Relaxed structures from a DFT study of atomic F adsorbed on Rh(111)

They can include metastable forms and reference structures, such as a clean host or a free molecule. Learned potentials proposed many of the starting structures, and made any amorphous part.

A slab (FRh64), relaxed in rev-vdW-DF2 with the first 32 atoms held:
65
Lattice="10.7803 0 0 -5.3901 9.336 0 0 0 22.5" pbc="T T F"
Rh 0 1.556 6
Rh 2.695 1.556 6
Rh 5.39 1.556 6
Rh 8.085 1.556 6
Rh -1.347 3.89 6
Rh 1.347 3.89 6
Rh 4.043 3.89 6
Rh 6.738 3.89 6
Rh -2.695 6.224 6
Rh 0 6.224 6
Rh 2.695 6.224 6
Rh 5.39 6.224 6
Rh -4.043 8.558 6
Rh -1.348 8.558 6
Rh 1.348 8.558 6
Rh 4.043 8.558 6
Rh 1.347 0.778 8.2
Rh 4.043 0.778 8.2
Rh 6.738 0.778 8.2
Rh 9.433 0.778 8.2
Rh 0 3.112 8.2
Rh 2.695 3.112 8.2
Rh 5.39 3.112 8.2
Rh 8.085 3.112 8.2
Rh -1.347 5.446 8.2
Rh 1.347 5.446 8.2
Rh 4.043 5.446 8.2
Rh 6.738 5.446 8.2
Rh -2.695 7.78 8.2
Rh 0 7.78 8.2
Rh 2.695 7.78 8.2
Rh 5.39 7.78 8.2
Rh 2.69 0.002 10.364
Rh 5.384 0.001 10.362
Rh 8.081 0.003 10.359
Rh 10.775 0.003 10.358
Rh 1.323 2.325 10.398
Rh 4.039 2.337 10.36
Rh 6.756 2.324 10.395
Rh 9.428 2.336 10.359
Rh -2.698 4.673 10.362
Rh -0.006 4.671 10.364
Rh 2.69 4.671 10.358
Rh 5.386 4.67 10.36
Rh -1.352 7.004 10.365
Rh 1.342 7.006 10.364
Rh 4.039 7.028 10.398
Rh 6.734 7.006 10.364
Rh 0.023 1.577 12.545
Rh 2.701 1.561 12.53
Rh 5.37 1.561 12.53
Rh 8.046 1.579 12.546
Rh -1.355 3.922 12.525
Rh 1.348 3.902 12.528
Rh 4.037 3.893 12.528
Rh 6.723 3.905 12.53
Rh -2.703 6.227 12.532
Rh -0.005 6.227 12.531
Rh 2.686 6.218 12.528
Rh 5.389 6.217 12.53
Rh -4.024 8.547 12.524
Rh 1.315 8.548 12.525
Rh 4.036 8.528 12.546
Rh -1.354 8.563 12.532
F 9.413 0.784 14.129

A slab (FRh64), relaxed in rev-vdW-DF2 with the first 32 atoms held:
65
Lattice="10.7803 0 0 -5.3901 9.336 0 0 0 22.5" pbc="T T F"
Rh 0 1.556 6
Rh 2.695 1.556 6
Rh 5.39 1.556 6
Rh 8.085 1.556 6
Rh -1.347 3.89 6
Rh 1.347 3.89 6
Rh 4.043 3.89 6
Rh 6.738 3.89 6
Rh -2.695 6.224 6
Rh 0 6.224 6
Rh 2.695 6.224 6
Rh 5.39 6.224 6
Rh -4.043 8.558 6
Rh -1.348 8.558 6
Rh 1.348 8.558 6
Rh 4.043 8.558 6
Rh 1.347 0.778 8.2
Rh 4.043 0.778 8.2
Rh 6.738 0.778 8.2
Rh 9.433 0.778 8.2
Rh 0 3.112 8.2
Rh 2.695 3.112 8.2
Rh 5.39 3.112 8.2
Rh 8.085 3.112 8.2
Rh -1.347 5.446 8.2
Rh 1.347 5.446 8.2
Rh 4.043 5.446 8.2
Rh 6.738 5.446 8.2
Rh -2.695 7.78 8.2
Rh 0 7.78 8.2
Rh 2.695 7.78 8.2
Rh 5.39 7.78 8.2
Rh 2.692 0 10.363
Rh 5.384 0.001 10.365
Rh 8.076 0 10.362
Rh 10.774 0.004 10.361
Rh -1.352 2.341 10.362
Rh 1.339 2.341 10.364
Rh 4.037 2.338 10.364
Rh 6.731 2.338 10.364
Rh -0.006 4.686 10.388
Rh 2.687 4.672 10.367
Rh 5.383 4.671 10.364
Rh 8.081 4.672 10.365
Rh -4.044 7.005 10.363
Rh -1.342 6.999 10.388
Rh 1.328 6.998 10.389
Rh 4.032 7.006 10.364
Rh -0.009 1.557 12.528
Rh 2.685 1.561 12.528
Rh 5.383 1.564 12.53
Rh 8.077 1.56 12.529
Rh -1.365 3.878 12.526
Rh 1.351 3.874 12.528
Rh 4.038 3.893 12.531
Rh 6.727 3.892 12.53
Rh -2.729 6.229 12.528
Rh 2.71 6.229 12.528
Rh 5.381 6.23 12.528
Rh -4.057 8.566 12.528
Rh -1.368 8.585 12.528
Rh 1.348 8.579 12.526
Rh 4.037 8.565 12.528
Rh -0.008 6.228 12.589
F -0.068 6.255 14.532

A slab (FRh64), relaxed in rev-vdW-DF2 with the first 32 atoms held:
65
Lattice="10.7803 0 0 -5.3901 9.336 0 0 0 22.5" pbc="T T F"
Rh 0 1.556 6
Rh 2.695 1.556 6
Rh 5.39 1.556 6
Rh 8.085 1.556 6
Rh -1.347 3.89 6
Rh 1.347 3.89 6
Rh 4.043 3.89 6
Rh 6.738 3.89 6
Rh -2.695 6.224 6
Rh 0 6.224 6
Rh 2.695 6.224 6
Rh 5.39 6.224 6
Rh -4.043 8.558 6
Rh -1.348 8.558 6
Rh 1.348 8.558 6
Rh 4.043 8.558 6
Rh 1.347 0.778 8.2
Rh 4.043 0.778 8.2
Rh 6.738 0.778 8.2
Rh 9.433 0.778 8.2
Rh 0 3.112 8.2
Rh 2.695 3.112 8.2
Rh 5.39 3.112 8.2
Rh 8.085 3.112 8.2
Rh -1.347 5.446 8.2
Rh 1.347 5.446 8.2
Rh 4.043 5.446 8.2
Rh 6.738 5.446 8.2
Rh -2.695 7.78 8.2
Rh 0 7.78 8.2
Rh 2.695 7.78 8.2
Rh 5.39 7.78 8.2
Rh -0.004 0.005 10.363
Rh 2.689 0.003 10.364
Rh 5.385 0.003 10.359
Rh 8.08 0.002 10.36
Rh 1.343 2.336 10.366
Rh 4.037 2.338 10.364
Rh 9.429 2.338 10.365
Rh 6.733 2.36 10.399
Rh -0.006 4.67 10.365
Rh 2.689 4.669 10.363
Rh 5.385 4.671 10.359
Rh 8.08 4.671 10.359
Rh -1.372 6.993 10.399
Rh 1.344 7.005 10.36
Rh 4.061 6.992 10.396
Rh 6.733 7.005 10.359
Rh 5.38 1.549 12.529
Rh 8.084 1.549 12.531
Rh -0.008 1.559 12.533
Rh 2.69 1.559 12.531
Rh -1.329 3.879 12.525
Rh 1.34 3.896 12.533
Rh 4.01 3.88 12.526
Rh 6.73 3.859 12.545
Rh -2.672 6.246 12.545
Rh 0.006 6.229 12.531
Rh 2.675 6.229 12.531
Rh 5.351 6.247 12.547
Rh -4.051 8.591 12.526
Rh -1.347 8.57 12.529
Rh 1.342 8.561 12.528
Rh 4.028 8.573 12.531
F 6.716 5.458 14.128
